Relaxed structures: In0.0625Ga0.9375N/In0.1875Ga0.8125N on ZnO(0001)

Each layer is strained to the substrate's lattice, and an alloy is one quasirandom cell.

A superlattice of the two layers (Ga40In8N48), relaxed in r2SCAN:
96
Lattice="6.456 0 0 -3.228 5.5911 0 0 0 31.5204" pbc="T T T"
N 1.711 0.856 0.622
N 4.744 0.856 0.622
N 0 3.854 0.589
N 3.228 3.726 0.824
Ga 3.228 1.829 1.327
In 0 1.87 1.286
Ga -1.59 4.664 1.348
Ga 1.59 4.664 1.348
N 3.228 1.845 3.288
N -1.601 4.657 3.301
N 1.6 4.657 3.301
N 0 1.859 3.417
Ga 3.228 3.719 3.894
Ga 1.624 0.922 3.953
Ga 4.832 0.922 3.953
Ga 0 3.73 3.962
N 3.228 3.723 5.849
N 1.619 0.926 5.894
N 4.837 0.926 5.894
N 0 3.728 5.901
Ga 0 1.859 6.506
Ga 3.228 1.869 6.495
Ga -1.623 4.652 6.495
Ga 1.623 4.652 6.495
N 3.228 1.875 8.434
N -1.626 4.654 8.434
N 1.626 4.654 8.434
N 0 1.862 8.465
Ga 0 3.748 9.04
Ga 1.632 0.922 9.05
Ga 4.824 0.922 9.05
Ga 3.228 3.726 9.077
N 1.713 0.88 10.983
N 4.744 0.88 10.983
N 3.228 3.729 11.033
N 0 3.843 10.968
Ga -1.606 4.662 11.647
Ga 1.606 4.662 11.647
In 0 1.872 11.67
Ga 3.228 1.863 11.664
N 3.228 1.878 13.634
N -1.613 4.655 13.604
N 1.613 4.655 13.603
N 0 1.879 13.788
Ga 1.626 0.913 14.261
Ga 4.831 0.913 14.26
Ga 0 3.763 14.289
Ga 3.228 3.753 14.264
N 1.617 0.82 16.166
N 4.84 0.82 16.166
N 0 3.836 16.23
N 3.228 3.844 16.237
In 3.229 1.858 16.947
Ga -1.597 4.676 16.905
Ga 1.598 4.675 16.905
In 0 1.861 16.955
N -1.517 4.723 18.871
N 1.517 4.723 18.871
N 3.228 1.757 19.06
N 0 1.861 19.104
Ga 0 3.757 19.608
In 3.228 3.763 19.635
Ga 1.622 0.911 19.663
Ga 4.834 0.911 19.663
N 1.615 0.916 21.621
N 4.841 0.916 21.621
N 0 3.738 21.577
N 3.228 3.727 21.749
Ga 0 1.87 22.217
Ga 3.228 1.848 22.268
Ga -1.599 4.655 22.268
Ga 1.599 4.655 22.268
N 0 1.876 24.178
N 3.228 1.864 24.222
N -1.604 4.651 24.2
N 1.604 4.651 24.2
Ga 1.604 0.92 24.795
Ga 4.852 0.92 24.795
Ga 0 3.734 24.835
Ga 3.228 3.745 24.823
N 1.595 0.83 26.706
N 4.861 0.83 26.706
N 0 3.818 26.777
N 3.228 3.841 26.785
Ga -1.602 4.674 27.436
Ga 1.601 4.674 27.436
In 3.228 1.855 27.47
In 0 1.861 27.553
N -1.526 4.719 29.403
N 1.525 4.719 29.403
N 3.228 1.773 29.585
N 0 1.864 29.703
Ga 1.645 0.899 30.202
Ga 4.811 0.899 30.202
Ga 0 3.784 30.154
In 3.227 3.767 30.21

A superlattice of the two layers (Ga43In5N48), relaxed in r2SCAN:
96
Lattice="6.456 0 0 -3.228 5.5911 0 0 0 31.5204" pbc="T T T"
N 0 1.863 0.648
N 3.228 1.849 0.677
N -1.604 4.658 0.688
N 1.604 4.658 0.688
Ga 1.61 0.932 1.304
Ga 4.846 0.932 1.304
Ga 0 3.718 1.312
Ga 3.228 3.721 1.286
N 3.228 3.723 3.243
N 1.61 0.931 3.262
N 4.846 0.931 3.262
N 0 3.718 3.267
Ga 0 1.859 3.905
Ga 3.228 1.865 3.878
Ga -1.62 4.653 3.878
Ga 1.62 4.653 3.878
N 3.228 1.87 5.832
N -1.622 4.652 5.832
N 1.622 4.652 5.832
N 0 1.86 5.872
Ga 1.633 0.918 6.461
Ga 4.823 0.918 6.461
Ga 0 3.747 6.46
Ga 3.228 3.725 6.486
N 1.712 0.873 8.403
N 4.744 0.873 8.403
N 0 3.839 8.402
N 3.228 3.726 8.462
In 0 1.862 9.101
Ga 3.228 1.853 9.092
Ga -1.606 4.662 9.092
Ga 1.606 4.662 9.092
N 3.228 1.862 11.07
N -1.614 4.659 11.071
N 1.614 4.659 11.071
N 0 1.863 11.222
Ga 1.625 0.925 11.739
Ga 4.831 0.925 11.739
Ga 0 3.74 11.74
Ga 3.228 3.726 11.717
N 1.615 0.931 13.689
N 4.841 0.931 13.689
N 0 3.729 13.69
N 3.228 3.727 13.697
Ga 3.228 1.846 14.315
Ga 0 1.863 14.322
Ga -1.599 4.668 14.314
Ga 1.599 4.668 14.314
N 3.228 1.754 16.255
N 0 1.863 16.305
N -1.519 4.716 16.254
N 1.52 4.716 16.254
Ga 1.622 0.929 16.942
Ga 4.834 0.929 16.942
Ga 0 3.737 16.936
In 3.228 3.727 16.961
N 1.617 0.933 18.923
N 4.839 0.933 18.923
N 0 3.731 18.911
N 3.228 3.728 19.081
Ga 0 1.87 19.556
Ga 3.228 1.853 19.606
Ga -1.599 4.665 19.59
Ga 1.599 4.665 19.59
N 0 1.877 21.527
N -1.605 4.658 21.538
N 1.605 4.658 21.538
N 3.228 1.868 21.568
Ga 1.607 0.922 22.154
Ga 4.85 0.922 22.154
Ga 0 3.741 22.183
Ga 3.228 3.75 22.177
N 1.601 0.832 24.074
N 4.855 0.832 24.074
N 0 3.825 24.139
N 3.228 3.842 24.16
Ga -1.599 4.679 24.819
Ga 1.599 4.679 24.819
In 0 1.866 24.915
In 3.228 1.854 24.867
N -1.517 4.724 26.808
N 1.517 4.724 26.808
N 3.228 1.761 26.998
N 0 1.864 27.064
Ga 1.625 0.91 27.617
Ga 4.831 0.91 27.617
Ga 0 3.763 27.566
In 3.228 3.767 27.593
N 1.616 0.914 29.586
N 4.84 0.914 29.586
N 0 3.74 29.555
N 3.228 3.729 29.724
Ga 3.228 1.842 30.24
Ga 0 1.864 30.195
Ga -1.599 4.66 30.258
Ga 1.599 4.66 30.258
